Relaxed structures from a DFT study of interstitial Zn at the Frank partial of interstitial type in Si (Fd-3m)

They can include metastable forms and reference structures, such as a clean host or a free molecule. Learned potentials proposed many of the starting structures, and made any amorphous part.

The defect in the dipole's cell (Si624Zn, charge +2), relaxed in r2SCAN:
625
Lattice="20.0514 -20.3168 -0.0005 20.2121 20.3168 -0.0013 0 0 15.3992" pbc="T T T"
Si 25.357 -12.392 0.021
Si 18.646 -9.759 0.018
Si 14.115 -9.165 0.003
Si 20.895 -9.01 0.04
Si 14.132 -6.773 0.042
Si 25.555 6.79 0.042
Si 18.798 9.018 0.04
Si 25.577 9.181 0.003
Si 21.045 9.769 0.018
Si 14.338 12.399 0.022
Si 25.371 -10.048 0.06
Si 27.656 -9.52 0.104
Si 27.651 -7.138 0.12
Si 20.918 -6.659 0.08
Si 29.914 -6.557 0.137
Si 23.197 -5.97 0.101
Si 16.366 -5.899 0.067
Si 23.237 -3.594 0.142
Si 16.378 -3.519 0.118
Si 11.798 -2.812 0.12
Si 18.654 -2.738 0.128
Si 21.029 2.751 0.129
Si 27.889 2.832 0.121
Si 23.305 3.534 0.118
Si 16.448 3.604 0.141
Si 23.322 5.914 0.067
Si 16.492 5.98 0.101
Si 9.775 6.561 0.133
Si 18.771 6.668 0.08
Si 12.04 7.139 0.12
Si 12.038 9.521 0.103
Si 14.321 10.054 0.062
Si 29.934 -4.158 0.182
Si 25.523 -2.882 0.167
Si 18.703 -0.366 0.192
Si 20.977 0.38 0.192
Si 14.162 2.894 0.169
Si 9.757 4.163 0.177
Si 25.514 -0.461 0.284
Si 14.173 0.473 0.28
Si 11.914 -0.295 0.425
Si 27.774 0.316 0.427
Si 31.385 1.348 1.447
Si 8.299 -1.34 1.468
Si 33.771 -1.1 1.543
Si 6.011 -1.137 1.592
Si 33.668 1.16 1.592
Si 19.751 -19.147 1.744
Si 35.865 -1.956 1.728
Si 5.955 1.125 1.652
Si 3.845 1.956 1.733
Si 37.817 1.983 1.725
Si 22.096 18.347 1.724
Si 19.95 19.16 1.739
Si 17.565 -15.993 1.831
Si 6.386 -4.769 1.838
Si 8.503 -3.636 1.838
Si 31.183 3.65 1.847
Si 33.303 4.783 1.835
Si 22.134 16.006 1.831
Si 24.118 -16.061 1.867
Si 19.759 -15.202 1.851
Si 26.441 -13.251 1.945
Si 13.078 -13.204 1.867
Si 19.755 -12.87 1.896
Si 15.263 -12.232 1.886
Si 21.989 -12.143 1.919
Si 15.271 -9.873 1.925
Si 10.807 -9.575 1.89
Si 17.499 -9.018 1.946
Si 10.855 -7.195 1.887
Si 33.346 -4.737 1.876
Si 35.639 -4.256 1.862
Si 6.362 4.74 1.897
Si 28.834 7.214 1.886
Si 22.193 9.031 1.946
Si 28.885 9.594 1.89
Si 24.42 9.888 1.924
Si 17.709 12.15 1.918
Si 24.431 12.245 1.885
Si 19.942 12.881 1.896
Si 26.613 13.222 1.865
Si 19.941 15.211 1.85
Si 28.739 -10.44 2.032
Si 22.008 -9.807 1.961
Si 24.285 -9.181 1.986
Si 31.004 -7.501 2.037
Si 24.304 -6.817 2.023
Si 17.515 -6.656 1.988
Si 26.586 -6.199 2.047
Si 12.976 -6.032 1.97
Si 19.776 -5.882 2.007
Si 12.965 -3.595 2.035
Si 19.805 -3.518 2.049
Si 15.225 -2.736 2.05
Si 26.717 3.615 2.032
Si 19.912 5.893 2.008
Si 26.713 6.052 1.97
Si 13.106 6.207 2.049
Si 22.173 6.669 1.989
Si 15.385 6.826 2.023
Si 8.693 7.496 2.043
Si 15.41 9.189 1.988
Si 17.685 9.815 1.962
Si 10.955 10.436 2.033
Si 13.254 13.253 1.95
Si 26.617 -3.79 2.081
Si 28.896 -3.136 2.136
Si 22.091 -2.786 2.066
Si 22.113 -0.41 2.124
Si 17.566 0.423 2.126
Si 17.591 2.799 2.069
Si 24.458 2.753 2.05
Si 10.79 3.156 2.136
Si 19.878 3.53 2.05
Si 13.069 3.799 2.084
Si 15.301 -0.341 2.178
Si 24.375 0.358 2.172
Si 28.819 -0.694 2.435
Si 10.877 0.718 2.424
Si 8.826 -0.071 3.331
Si 30.887 0.09 3.36
Si 5.038 -1.928 3.54
Si 32.657 -1.57 3.528
Si 34.659 1.949 3.533
Si 2.884 -1.159 3.642
Si 36.858 -1.139 3.65
Si 36.812 1.174 3.639
Si 7.154 1.595 3.573
Si 20.763 -18.341 3.674
Si 2.848 1.155 3.659
Si 34.515 4.239 3.746
Si 18.942 18.352 3.667
Si 20.833 -15.999 3.772
Si 23.05 -15.261 3.795
Si 16.473 -15.224 3.762
Si 16.432 -12.903 3.807
Si 23.078 -12.947 3.84
Si 18.645 -12.097 3.825
Si 11.954 -10.229 3.817
Si 9.707 -6.542 3.802
Si 5.183 -4.218 3.754
Si 9.728 -4.15 3.786
Si 32.27 -3.878 3.815
Si 7.444 3.881 3.819
Si 29.956 4.173 3.789
Si 29.984 6.566 3.802
Si 32.121 7.722 3.795
Si 27.737 10.249 3.816
Si 21.053 12.109 3.825
Si 27.785 12.614 3.794
Si 23.264 12.919 3.806
Si 16.62 12.953 3.841
Si 23.228 15.24 3.763
Si 16.653 15.266 3.793
Si 18.867 16.011 3.77
Si 25.358 -12.392 3.87
Si 25.371 -10.048 3.908
Si 18.648 -9.757 3.868
Si 14.115 -9.163 3.853
Si 20.896 -9.009 3.889
Si 14.132 -6.771 3.892
Si 20.917 -6.658 3.929
Si 23.196 -5.97 3.949
Si 16.366 -5.898 3.917
Si 23.323 5.914 3.917
Si 18.77 6.668 3.93
Si 25.556 6.789 3.892
Si 18.798 9.018 3.89
Si 25.577 9.182 3.852
Si 21.045 9.769 3.868
Si 14.321 10.053 3.911
Si 14.342 12.397 3.873
Si 27.657 -9.522 3.954
Si 27.65 -7.138 3.969
Si 29.925 -6.594 3.99
Si 29.935 -4.191 4.006
Si 23.228 -3.595 3.989
Si 16.378 -3.518 3.968
Si 25.51 -2.877 4.003
Si 11.799 -2.813 3.969
Si 18.655 -2.737 3.979
Si 18.705 -0.365 4.043
Si 20.98 0.38 4.044
Si 21.029 2.751 3.98
Si 27.881 2.844 3.972
Si 14.162 2.894 4.018
Si 23.306 3.534 3.969
Si 16.448 3.604 3.991
Si 9.757 4.163 4.027
Si 16.492 5.98 3.951
Si 9.775 6.56 3.982
Si 12.039 7.14 3.971
Si 12.038 9.523 3.956
Si 25.495 -0.457 4.124
Si 14.173 0.473 4.13
Si 11.913 -0.296 4.274
Si 27.744 0.328 4.26
Zn 30.865 -1.834 5.274
Si 8.302 -1.341 5.319
Si 31.408 1.396 5.329
Si 6.015 -1.137 5.443
Si 33.693 1.173 5.447
Si 33.812 -1.084 5.488
Si 5.956 1.125 5.503
Si 19.751 -19.147 5.594
Si 35.898 -1.957 5.586
Si 3.846 1.957 5.584
Si 37.818 1.984 5.575
Si 22.092 18.348 5.576
Si 19.945 19.159 5.592
Si 24.119 -16.06 5.717
Si 17.564 -15.991 5.683
Si 19.759 -15.201 5.701
Si 13.085 -13.195 5.716
Si 19.755 -12.869 5.746
Si 15.268 -12.225 5.736
Si 10.807 -9.574 5.74
Si 10.855 -7.194 5.737
Si 6.387 -4.769 5.688
Si 35.637 -4.25 5.716
Si 8.504 -3.637 5.688
Si 31.196 3.689 5.689
Si 6.363 4.74 5.747
Si 33.32 4.797 5.684
Si 28.834 7.215 5.737
Si 28.885 9.595 5.74
Si 24.431 12.245 5.735
Si 19.942 12.881 5.746
Si 26.613 13.222 5.714
Si 19.941 15.213 5.7
Si 22.134 16.007 5.682
Si 26.441 -13.251 5.795
Si 21.99 -12.143 5.769
Si 15.273 -9.869 5.775
Si 22.008 -9.807 5.811
Si 24.285 -9.184 5.837
Si 17.501 -9.016 5.796
Si 17.516 -6.655 5.838
Si 12.976 -6.031 5.82
Si 33.342 -4.733 5.755
Si 26.713 6.055 5.821
Si 22.173 6.669 5.838
Si 22.193 9.031 5.796
Si 15.41 9.189 5.838
Si 17.685 9.815 5.812
Si 24.42 9.888 5.774
Si 17.709 12.15 5.769
Si 13.257 13.254 5.798
Si 28.739 -10.44 5.882
Si 31.008 -7.501 5.907
Si 24.296 -6.819 5.873
Si 26.582 -6.215 5.9
Si 19.778 -5.88 5.858
Si 26.556 -3.807 5.927
Si 12.965 -3.595 5.885
Si 19.806 -3.517 5.9
Si 22.093 -2.785 5.919
Si 15.225 -2.736 5.9
Si 17.591 2.799 5.919
Si 24.458 2.753 5.902
Si 19.877 3.53 5.9
Si 26.715 3.618 5.887
Si 13.069 3.8 5.934
Si 19.912 5.893 5.858
Si 13.106 6.206 5.899
Si 15.386 6.825 5.873
Si 8.694 7.496 5.892
Si 10.956 10.437 5.887
Si 28.85 -3.208 6.025
Si 22.118 -0.409 5.977
Si 15.301 -0.341 6.028
Si 17.566 0.422 5.975
Si 24.383 0.358 6.03
Si 10.79 3.156 5.986
Si 28.749 -0.673 6.273
Si 10.878 0.718 6.274
Si 8.827 -0.071 7.182
Si 30.832 0.155 7.194
Si 32.515 -1.574 7.349
Si 5.039 -1.928 7.39
Si 7.155 1.595 7.423
Si 34.667 1.954 7.394
Si 20.763 -18.341 7.523
Si 2.884 -1.159 7.492
Si 36.863 -1.138 7.515
Si 2.848 1.155 7.509
Si 36.818 1.175 7.492
Si 18.944 18.351 7.527
Si 20.834 -15.998 7.622
Si 23.05 -15.261 7.645
Si 16.472 -15.223 7.614
Si 5.184 -4.218 7.604
Si 9.728 -4.15 7.636
Si 29.965 4.179 7.64
Si 34.513 4.242 7.606
Si 32.123 7.724 7.644
Si 27.785 12.614 7.644
Si 23.229 15.24 7.612
Si 16.651 15.265 7.646
Si 18.865 16.009 7.621
Si 16.432 -12.901 7.657
Si 23.078 -12.947 7.691
Si 25.358 -12.392 7.72
Si 18.645 -12.096 7.675
Si 11.955 -10.228 7.667
Si 18.647 -9.756 7.718
Si 14.116 -9.163 7.703
Si 20.896 -9.008 7.74
Si 14.132 -6.771 7.742
Si 9.707 -6.542 7.652
Si 32.252 -3.878 7.678
Si 7.444 3.881 7.669
Si 29.985 6.57 7.653
Si 25.555 6.79 7.743
Si 18.798 9.019 7.74
Si 25.577 9.182 7.702
Si 21.045 9.769 7.718
Si 27.737 10.249 7.666
Si 21.053 12.109 7.674
Si 14.34 12.398 7.725
Si 23.265 12.918 7.656
Si 16.619 12.952 7.692
Si 25.37 -10.047 7.761
Si 27.657 -9.522 7.804
Si 27.649 -7.138 7.825
Si 20.917 -6.658 7.78
Si 29.917 -6.57 7.844
Si 23.196 -5.971 7.804
Si 16.366 -5.898 7.767
Si 23.23 -3.595 7.842
Si 16.378 -3.518 7.818
Si 11.798 -2.813 7.819
Si 18.655 -2.737 7.829
Si 21.029 2.751 7.83
Si 27.892 2.85 7.819
Si 23.305 3.534 7.82
Si 16.448 3.604 7.841
Si 23.323 5.914 7.767
Si 16.492 5.98 7.801
Si 9.775 6.561 7.833
Si 18.771 6.668 7.78
Si 12.04 7.139 7.822
Si 12.038 9.521 7.808
Si 14.321 10.053 7.76
Si 29.937 -4.17 7.915
Si 25.516 -2.881 7.881
Si 18.705 -0.366 7.893
Si 20.979 0.38 7.894
Si 14.162 2.894 7.868
Si 9.757 4.163 7.877
Si 25.509 -0.459 7.984
Si 14.173 0.473 7.98
Si 11.913 -0.295 8.124
Si 27.763 0.332 8.173
Si 8.301 -1.34 9.169
Si 31.386 1.38 9.209
Si 6.014 -1.137 9.293
Si 33.714 -1.124 9.338
Si 33.666 1.142 9.271
Si 19.754 -19.146 9.445
Si 35.829 -1.955 9.415
Si 5.955 1.125 9.354
Si 3.846 1.957 9.434
Si 37.821 1.983 9.427
Si 22.097 18.347 9.428
Si 19.953 19.16 9.444
Si 17.564 -15.992 9.533
Si 6.387 -4.77 9.538
Si 8.504 -3.636 9.538
Si 31.185 3.679 9.546
Si 33.307 4.794 9.537
Si 19.941 15.211 9.549
Si 22.134 16.006 9.531
Si 24.118 -16.059 9.568
Si 19.759 -15.201 9.552
Si 26.441 -13.25 9.645
Si 13.081 -13.197 9.568
Si 19.754 -12.87 9.596
Si 15.265 -12.228 9.586
Si 21.988 -12.143 9.619
Si 15.272 -9.871 9.625
Si 10.807 -9.574 9.591
Si 17.5 -9.017 9.646
Si 10.855 -7.194 9.587
Si 33.336 -4.733 9.61
Si 35.632 -4.257 9.568
Si 6.363 4.74 9.597
Si 28.833 7.216 9.588
Si 22.193 9.03 9.646
Si 28.884 9.596 9.59
Si 24.42 9.888 9.624
Si 17.709 12.15 9.62
Si 24.432 12.245 9.585
Si 19.943 12.88 9.595
Si 26.614 13.221 9.565
Si 13.25 13.254 9.646
Si 28.737 -10.44 9.734
Si 22.007 -9.808 9.662
Si 24.283 -9.182 9.688
Si 24.301 -6.82 9.725
Si 17.516 -6.655 9.688
Si 12.976 -6.031 9.67
Si 19.777 -5.881 9.709
Si 12.965 -3.595 9.735
Si 26.718 3.614 9.74
Si 19.912 5.893 9.708
Si 26.714 6.053 9.67
Si 13.106 6.206 9.75
Si 22.173 6.669 9.689
Si 15.386 6.826 9.723
Si 8.693 7.496 9.742
Si 15.409 9.189 9.687
Si 17.684 9.815 9.662
Si 10.954 10.439 9.736
Si 30.999 -7.498 9.753
Si 26.582 -6.203 9.752
Si 26.613 -3.796 9.789
Si 19.806 -3.518 9.75
Si 22.093 -2.786 9.771
Si 15.225 -2.736 9.75
Si 22.118 -0.41 9.825
Si 17.567 0.423 9.826
Si 17.591 2.799 9.769
Si 24.46 2.752 9.751
Si 10.79 3.156 9.836
Si 19.878 3.53 9.751
Si 13.069 3.799 9.784
Si 28.888 -3.146 9.857
Si 15.301 -0.341 9.877
Si 24.382 0.358 9.883
Si 28.809 -0.708 10.146
Si 10.878 0.718 10.123
Si 8.827 -0.07 11.032
Si 30.855 0.084 11.048
Si 5.04 -1.928 11.241
Si 34.65 1.927 11.228
Si 32.519 -1.59 11.255
Si 2.886 -1.158 11.343
Si 36.834 -1.147 11.344
Si 36.807 1.166 11.333
Si 7.155 1.596 11.273
Si 20.762 -18.341 11.375
Si 2.848 1.155 11.36
Si 34.505 4.222 11.446
Si 18.924 18.349 11.361
Si 20.833 -15.999 11.472
Si 23.05 -15.261 11.496
Si 16.464 -15.233 11.462
Si 16.428 -12.909 11.507
Si 23.077 -12.947 11.541
Si 18.642 -12.101 11.525
Si 11.955 -10.229 11.518
Si 9.707 -6.542 11.502
Si 5.184 -4.218 11.453
Si 9.728 -4.15 11.486
Si 32.242 -3.876 11.526
Si 7.445 3.882 11.519
Si 29.955 4.177 11.493
Si 29.984 6.566 11.504
Si 32.121 7.723 11.496
Si 27.738 10.248 11.518
Si 21.053 12.109 11.524
Si 27.785 12.613 11.495
Si 23.265 12.918 11.506
Si 16.617 12.953 11.541
Si 23.229 15.239 11.461
Si 16.651 15.267 11.496
Si 18.866 16.008 11.469
Si 25.357 -12.392 11.571
Si 25.37 -10.048 11.61
Si 18.646 -9.759 11.568
Si 14.115 -9.164 11.553
Si 20.894 -9.01 11.589
Si 14.132 -6.772 11.592
Si 20.917 -6.659 11.63
Si 16.366 -5.898 11.617
Si 23.323 5.913 11.617
Si 18.771 6.668 11.63
Si 25.557 6.788 11.593
Si 18.798 9.019 11.589
Si 25.578 9.181 11.552
Si 21.045 9.769 11.567
Si 14.321 10.053 11.61
Si 14.337 12.398 11.572
Si 27.655 -9.521 11.655
Si 27.649 -7.138 11.673
Si 29.913 -6.559 11.689
Si 23.196 -5.971 11.652
Si 29.931 -4.161 11.738
Si 23.236 -3.595 11.692
Si 16.378 -3.518 11.668
Si 25.521 -2.883 11.722
Si 11.799 -2.813 11.669
Si 18.655 -2.738 11.679
Si 18.706 -0.366 11.743
Si 20.981 0.38 11.744
Si 21.03 2.751 11.679
Si 27.888 2.834 11.673
Si 14.162 2.894 11.718
Si 23.307 3.534 11.67
Si 16.448 3.605 11.691
Si 9.757 4.163 11.727
Si 16.492 5.981 11.651
Si 9.775 6.561 11.683
Si 12.04 7.14 11.671
Si 12.037 9.523 11.657
Si 25.51 -0.462 11.833
Si 14.173 0.473 11.829
Si 11.914 -0.295 11.974
Si 27.765 0.317 11.985
Si 8.304 -1.34 13.019
Si 31.386 1.363 13.023
Si 6.017 -1.136 13.143
Si 33.671 1.145 13.134
Si 33.746 -1.117 13.166
Si 5.956 1.125 13.203
Si 19.745 -19.148 13.293
Si 35.851 -1.951 13.275
Si 3.847 1.957 13.285
Si 37.809 1.979 13.272
Si 22.085 18.347 13.272
Si 19.935 19.158 13.285
Si 24.119 -16.06 13.417
Si 17.559 -15.996 13.381
Si 19.755 -15.203 13.401
Si 13.082 -13.207 13.415
Si 19.752 -12.872 13.446
Si 15.264 -12.231 13.436
Si 10.806 -9.574 13.441
Si 10.855 -7.194 13.437
Si 6.387 -4.769 13.388
Si 33.334 -4.737 13.447
Si 35.628 -4.251 13.415
Si 8.504 -3.636 13.388
Si 31.185 3.658 13.389
Si 6.363 4.74 13.447
Si 33.306 4.78 13.383
Si 28.835 7.211 13.44
Si 28.886 9.592 13.443
Si 24.432 12.244 13.434
Si 19.942 12.88 13.445
Si 26.613 13.222 13.415
Si 19.943 15.211 13.398
Si 22.135 16.006 13.38
Si 26.441 -13.251 13.495
Si 21.987 -12.144 13.469
Si 15.272 -9.873 13.474
Si 22.007 -9.809 13.511
Si 24.282 -9.183 13.537
Si 17.5 -9.018 13.496
Si 17.515 -6.656 13.538
Si 12.976 -6.032 13.52
Si 26.713 6.05 13.522
Si 22.173 6.67 13.538
Si 22.193 9.031 13.496
Si 15.409 9.191 13.537
Si 17.685 9.816 13.511
Si 24.42 9.887 13.474
Si 17.708 12.151 13.468
Si 13.25 13.254 13.496
Si 28.738 -10.44 13.582
Si 30.999 -7.494 13.597
Si 24.302 -6.819 13.573
Si 26.581 -6.202 13.6
Si 19.777 -5.882 13.558
Si 26.615 -3.795 13.635
Si 12.965 -3.595 13.584
Si 19.807 -3.518 13.6
Si 22.094 -2.786 13.619
Si 15.224 -2.736 13.6
Si 17.591 2.799 13.618
Si 24.461 2.751 13.602
Si 19.878 3.53 13.6
Si 26.718 3.614 13.587
Si 13.069 3.799 13.633
Si 19.912 5.893 13.558
Si 13.107 6.206 13.598
Si 15.385 6.827 13.573
Si 8.693 7.496 13.592
Si 10.953 10.442 13.585
Si 28.891 -3.148 13.694
Si 22.119 -0.41 13.677
Si 15.301 -0.341 13.727
Si 17.566 0.423 13.674
Si 24.384 0.356 13.731
Si 10.791 3.156 13.686
Si 28.802 -0.709 13.976
Si 10.878 0.718 13.973
Si 8.828 -0.07 14.882
Si 30.854 0.075 14.87
Si 5.036 -1.928 15.086
Si 32.522 -1.594 15.065
Si 7.156 1.595 15.122
Si 34.654 1.937 15.079
Si 20.759 -18.342 15.222
Si 2.88 -1.159 15.187
Si 36.853 -1.143 15.197
Si 2.845 1.155 15.207
Si 36.809 1.169 15.192
Si 18.938 18.349 15.22
Si 20.832 -16 15.32
Si 23.049 -15.262 15.344
Si 16.465 -15.231 15.313
Si 5.183 -4.217 15.302
Si 9.728 -4.15 15.336
Si 29.962 4.162 15.339
Si 34.505 4.229 15.301
Si 32.122 7.719 15.343
Si 27.785 12.614 15.344
Si 23.228 15.239 15.312
Si 16.653 15.266 15.336
Si 18.868 16.007 15.318
Si 16.428 -12.907 15.356
Si 23.078 -12.948 15.39
Si 18.642 -12.1 15.375
Si 11.955 -10.232 15.366
Si 9.707 -6.541 15.352
Si 32.245 -3.876 15.363
Si 7.444 3.881 15.368
Si 29.988 6.558 15.356
Si 27.737 10.249 15.366
Si 21.052 12.109 15.374
Si 23.264 12.918 15.355
Si 16.618 12.952 15.39
